Relaxed structures from a DFT study of these cases:
- bulk monoclinic (P21/c) HfO2; clamped to the polar phase's lattice in its (001) plane, twofold axis a along the polar phase's long axis
- bulk bcc Mo; stress-free
- a shorted capacitor of monoclinic (P21/c) HfO2 (001) between Mo(110) electrodes; 8 cation planes thick, clamped to the polar phase's lattice, twofold axis a along the polar phase's long axis, bcc Mo strained to fit the film, abrupt single-domain model

They can include metastable forms, forms that only their symmetry keeps from distorting, and reference structures, such as a clean host or a free molecule. Many lattices were held, and may come from another functional. Learned potentials proposed many of the starting structures, and made any amorphous part.

A periodic stack of film and electrode (48 Hf, 55 Mo and 96 O atoms), relaxed in r2SCAN+rVV10 with its third lattice vector free:
199
Lattice="5.2214 0 0 0 15.0354 0 0.2444 5.5827 32.3765" pbc="T T T"
Hf 2.773 2.321 0.016
Hf 2.724 7.377 0.02
Hf 2.854 12.407 0.11
O 1.725 3.984 0.411
O 1.921 14.122 0.372
O 1.49 8.901 0.541
O 3.929 0.793 1.022
O 3.865 5.851 0.99
O 3.934 10.85 1.09
O 1.249 1.311 1.328
O 1.281 11.357 1.345
O 1.212 6.285 1.367
O 3.496 3.092 1.971
O 3.494 8.129 1.97
O 3.454 13.116 2.092
Hf 2.396 4.797 2.295
Hf 2.391 9.813 2.317
Hf 2.418 14.853 2.327
Hf 5.015 1.978 2.692
Hf 4.998 7.005 2.711
Hf 5.014 11.993 2.721
O 0.818 13.741 2.932
O 0.86 3.676 2.988
O 0.881 8.672 3.061
O 3.895 5.44 3.664
O 3.881 10.439 3.705
O 3.902 15.472 3.688
O 1.384 0.948 3.921
O 1.378 5.945 3.932
O 1.371 10.966 3.923
O 4.401 2.694 4.637
O 4.387 7.699 4.656
O 4.446 12.691 4.673
Hf 0.234 4.423 4.9
Hf 0.236 9.428 4.922
Hf 0.239 14.446 4.894
Hf 2.846 1.577 5.321
Hf 2.833 6.575 5.325
Hf 2.847 11.591 5.32
O 1.833 13.344 5.532
O 1.8 3.304 5.57
O 1.792 8.302 5.598
O 3.971 5.036 6.299
O 3.972 10.045 6.318
O 3.983 15.063 6.296
O 1.257 5.558 6.522
O 1.267 10.578 6.512
O 1.265 15.586 6.508
O 3.435 2.279 7.262
O 3.428 7.281 7.28
O 3.425 12.3 7.263
Hf 2.4 4.02 7.502
Hf 2.401 9.028 7.508
Hf 2.406 14.046 7.489
Hf 5.011 6.177 7.927
Hf 5.014 11.195 7.917
Hf 5.017 16.204 7.916
O 0.814 12.944 8.132
O 0.82 2.911 8.156
O 0.814 7.919 8.164
O 3.876 4.634 8.909
O 3.879 9.646 8.912
O 3.876 14.662 8.897
O 1.37 5.161 9.116
O 1.367 10.177 9.102
O 1.37 15.19 9.105
O 4.431 11.904 9.849
O 4.425 1.877 9.858
O 4.432 6.879 9.882
Hf 0.229 3.619 10.097
Hf 0.232 8.629 10.097
Hf 0.235 13.646 10.087
Hf 2.84 5.778 10.524
Hf 2.845 10.795 10.506
Hf 2.846 15.803 10.512
O 1.817 12.541 10.734
O 1.81 2.509 10.752
O 1.821 7.523 10.751
O 3.98 4.237 11.506
O 3.978 9.245 11.502
O 3.989 14.265 11.491
O 1.263 4.76 11.718
O 1.274 9.778 11.696
O 1.275 14.787 11.715
O 3.454 11.521 12.415
O 3.447 16.52 12.443
O 3.414 6.479 12.481
Hf 2.4 3.211 12.693
Hf 2.4 8.232 12.694
Hf 2.413 13.247 12.689
Hf 5.007 5.377 13.119
Hf 5.01 10.395 13.091
Hf 5.011 15.4 13.114
O 0.801 7.132 13.341
O 0.859 12.123 13.358
O 0.846 17.129 13.378
O 3.863 3.839 14.092
O 3.876 8.856 14.091
O 3.869 13.878 14.081
O 1.345 4.351 14.325
O 1.365 9.384 14.309
O 1.351 14.383 14.35
O 4.364 11.151 14.952
O 4.386 16.148 15.025
O 4.429 6.081 15.082
Hf 0.232 2.809 15.321
Hf 0.233 7.83 15.293
Hf 0.248 12.817 15.303
Hf 2.829 4.969 15.686
Hf 2.855 10.011 15.698
Hf 2.85 15.026 15.719
O 1.793 6.707 15.921
O 1.751 11.693 16.045
O 1.75 16.73 16.043
O 4.035 13.539 16.647
O 3.998 3.476 16.685
O 3.966 8.466 16.669
O 1.313 8.972 16.924
O 1.318 3.994 16.991
O 1.382 13.971 17.024
O 3.758 10.922 17.473
O 3.326 5.701 17.641
O 3.521 15.839 17.602
Hf 2.394 7.416 17.903
Hf 2.523 12.446 17.995
Hf 2.474 17.502 17.997
Hf 5.063 4.832 18.165
Hf 5.025 9.637 18.221
Hf 5.109 14.754 18.194
O 0.519 6.72 18.442
O 1.246 11.013 18.64
O 0.834 16.488 18.613
O 3.482 8.588 19.228
O 4.001 13.348 19.215
O 3.847 3.527 19.325
Mo 5.284 6.503 20.726
Mo 1.659 10.858 20.679
Mo 0.908 16.116 20.706
Mo 0.399 3.878 20.831
Mo 2.846 5.16 20.783
Mo 2.348 7.862 20.928
Mo 4.031 12.019 20.886
Mo 1.254 13.472 20.911
Mo 3.655 14.781 20.905
Mo 4.555 9.348 20.978
Mo 3.244 17.387 20.961
Mo 4.168 4.532 22.97
Mo 1.329 5.868 22.963
Mo 3.711 7.201 22.975
Mo 0.856 8.614 22.975
Mo 3.194 9.971 23.04
Mo 0.352 11.341 23
Mo 2.731 12.685 23.001
Mo 5.098 14.111 23.003
Mo 4.661 16.801 23.001
Mo 1.811 18.163 22.98
Mo 2.256 15.44 23.056
Mo 2.746 5.185 25.195
Mo 5.117 6.542 25.184
Mo 2.257 7.889 25.195
Mo 4.634 9.274 25.18
Mo 1.8 10.649 25.191
Mo 4.184 12.032 25.174
Mo 1.308 13.375 25.216
Mo 3.692 14.758 25.199
Mo 0.858 16.135 25.211
Mo 3.234 17.517 25.196
Mo 0.375 18.866 25.205
Mo 3.236 9.969 27.334
Mo 1.324 5.841 27.418
Mo 3.68 7.245 27.409
Mo 0.831 8.607 27.389
Mo 0.395 11.297 27.387
Mo 2.762 12.721 27.389
Mo 5.139 14.066 27.389
Mo 2.298 15.436 27.351
Mo 4.636 16.792 27.414
Mo 1.78 18.206 27.415
Mo 4.163 19.539 27.427
Mo 2.248 8.02 29.428
Mo 0.936 16.057 29.412
Mo 1.836 10.626 29.484
Mo 4.238 11.936 29.477
Mo 1.459 13.387 29.505
Mo 3.142 17.546 29.462
Mo 2.645 5.212 29.607
Mo 5.093 6.493 29.557
Mo 4.586 9.29 29.683
Mo 3.832 14.548 29.71
Mo 5.428 18.902 29.661
O 1.645 6.843 31.064
O 1.495 12.057 31.176
O 2.01 16.818 31.163
O 4.656 8.92 31.777
O 4.246 14.391 31.75
O 4.973 18.686 31.948
Hf 0.383 10.652 32.195
Hf 0.466 15.769 32.17
Hf 0.429 20.574 32.224
